Relaxed structures: P4/nmm SnO(001) on Fd-3m Si(110)

3 cells of SnO(001) on 2 of Si(110), with [100] along [1-10]; the film is strained by +1.1% and −4.7% in the plane and +1.8% along its normal. The learned potential PET-MAD placed the film on the substrate, for up to three pairs of terminations. DFT then relaxed up to 6 Å on each side of the interface, with the rest of the substrate held and the rest of the film rigid, and the same atoms of each slab alone.

The interface (4 H, 30 O, 48 Si and 30 Sn atoms), relaxed in r2SCAN+rVV10:
112
Lattice="3.8403 0 0 0 10.862 0 0 0 60.48" pbc="T T F"
H 0.008 2.223 6.992
H 1.932 4.58 6.992
H 0.008 7.654 6.992
H 1.932 10.011 6.992
Si 1.927 0.02 8.207
Si 0.008 1.355 8.209
Si 1.927 5.451 8.207
Si 0.008 6.786 8.209
Si 0.006 2.723 10.108
Si 1.927 4.077 10.107
Si 0.006 8.154 10.108
Si 1.927 9.508 10.107
Si 1.922 0.004 12.022
Si 0.004 1.359 12.02
Si 1.922 5.435 12.022
Si 0.004 6.79 12.02
Si 0 2.716 13.935
Si 1.92 4.073 13.935
Si 0 8.146 13.935
Si 1.92 9.504 13.935
Si 1.92 0 15.855
Si 0 1.358 15.855
Si 1.92 5.431 15.855
Si 0 6.789 15.855
Si 0 2.716 17.775
Si 1.92 4.073 17.775
Si 0 8.146 17.775
Si 1.92 9.504 17.775
Si 1.92 0 19.696
Si 0 1.358 19.696
Si 1.92 5.431 19.696
Si 0 6.789 19.696
Si 0 2.716 21.616
Si 1.92 4.073 21.616
Si 0 8.146 21.616
Si 1.92 9.504 21.616
Si 1.92 0 23.536
Si 0 1.358 23.536
Si 1.92 5.431 23.536
Si 0 6.789 23.536
Si 1.921 4.036 25.448
Si 0.001 8.194 25.418
Si 0 2.676 25.486
Si 1.921 9.548 25.489
Si 1.921 5.445 27.314
Si 0.001 6.778 27.251
Si 0.001 1.346 27.459
Si 1.921 10.849 27.483
Si 0.001 3.019 29.13
Si 0.001 8.075 29.167
Si 1.921 4.413 29.417
Si 1.921 9.425 29.36
Sn 0.002 6.128 31.092
Sn 0.001 9.958 31.572
Sn 3.839 2.562 31.686
O 1.923 6.267 32.351
O 1.919 2.609 32.606
O 3.839 8.115 32.603
O 0.001 4.404 32.67
O 1.921 9.954 32.805
O 3.839 0.885 32.923
Sn 1.921 4.585 33.728
Sn 1.92 7.991 33.691
Sn 1.919 0.829 34.015
Sn 3.839 2.693 36.389
Sn 3.839 6.313 36.389
Sn 3.839 9.934 36.389
O 1.92 2.693 37.508
O 1.92 6.314 37.508
O 1.92 9.934 37.508
O 3.84 0.883 37.615
O 3.84 4.503 37.615
O 3.84 8.124 37.615
Sn 1.92 0.882 38.736
Sn 1.92 4.503 38.736
Sn 1.92 8.124 38.736
Sn 3.839 2.693 41.246
Sn 3.839 6.313 41.246
Sn 3.839 9.934 41.246
O 1.92 2.693 42.365
O 1.92 6.314 42.365
O 1.92 9.934 42.365
O 3.84 0.883 42.472
O 3.84 4.503 42.472
O 3.84 8.124 42.472
Sn 1.92 0.882 43.593
Sn 1.92 4.503 43.593
Sn 1.92 8.124 43.593
Sn 3.839 2.693 46.103
Sn 3.839 6.313 46.103
Sn 3.839 9.934 46.103
O 1.92 2.693 47.222
O 1.92 6.314 47.222
O 1.92 9.934 47.222
O 3.84 0.883 47.329
O 3.84 4.503 47.329
O 3.84 8.124 47.329
Sn 1.92 0.882 48.45
Sn 1.92 4.503 48.45
Sn 1.92 8.124 48.45
Sn 3.834 2.696 51.08
Sn 3.834 6.317 51.08
Sn 3.834 9.938 51.08
O 1.913 2.697 52.194
O 1.913 6.318 52.194
O 1.913 9.938 52.194
O 3.833 0.886 52.31
O 3.833 4.507 52.31
O 3.833 8.128 52.31
Sn 1.914 0.886 53.437
Sn 1.914 4.506 53.437
Sn 1.914 8.127 53.437

The strained slab of P4/nmm SnO(001) alone (30 O and 30 Sn atoms), relaxed in r2SCAN+rVV10:
60
Lattice="3.8403 0 0 0 10.862 0 0 0 35.84" pbc="T T F"
Sn 0.003 2.812 6.944
Sn 0.003 6.433 6.944
Sn 0.003 10.054 6.943
O 1.923 2.813 8.062
O 1.923 6.433 8.062
O 1.923 10.054 8.062
O 0.004 1.002 8.18
O 0.004 4.622 8.18
O 0.004 8.243 8.18
Sn 1.924 1.002 9.295
Sn 1.924 4.623 9.295
Sn 1.924 8.244 9.295
Sn 0.007 2.811 11.894
Sn 0.007 6.431 11.894
Sn 0.007 10.052 11.894
O 1.928 2.811 13.013
O 1.928 6.431 13.013
O 1.928 10.052 13.013
O 0.008 1 13.12
O 0.008 4.621 13.12
O 0.008 8.242 13.12
Sn 1.928 1 14.24
Sn 1.928 4.621 14.24
Sn 1.928 8.242 14.24
Sn 0.007 2.811 16.751
Sn 0.007 6.431 16.751
Sn 0.007 10.052 16.751
O 1.928 2.811 17.87
O 1.928 6.431 17.87
O 1.928 10.052 17.87
O 0.008 1 17.977
O 0.008 4.621 17.977
O 0.008 8.242 17.977
Sn 1.928 1 19.098
Sn 1.928 4.621 19.098
Sn 1.928 8.242 19.098
Sn 0.007 2.811 21.608
Sn 0.007 6.431 21.608
Sn 0.007 10.052 21.608
O 1.928 2.811 22.727
O 1.928 6.431 22.727
O 1.928 10.052 22.727
O 0.008 1 22.834
O 0.008 4.621 22.834
O 0.008 8.242 22.834
Sn 1.928 1 23.954
Sn 1.928 4.621 23.954
Sn 1.928 8.242 23.954
Sn 0.002 2.814 26.584
Sn 0.002 6.435 26.584
Sn 0.002 10.055 26.584
O 1.921 2.815 27.699
O 1.921 6.436 27.699
O 1.921 10.056 27.699
O 0.001 1.004 27.815
O 0.001 4.625 27.815
O 0.001 8.246 27.815
Sn 1.922 1.004 28.942
Sn 1.922 4.624 28.942
Sn 1.922 8.245 28.942
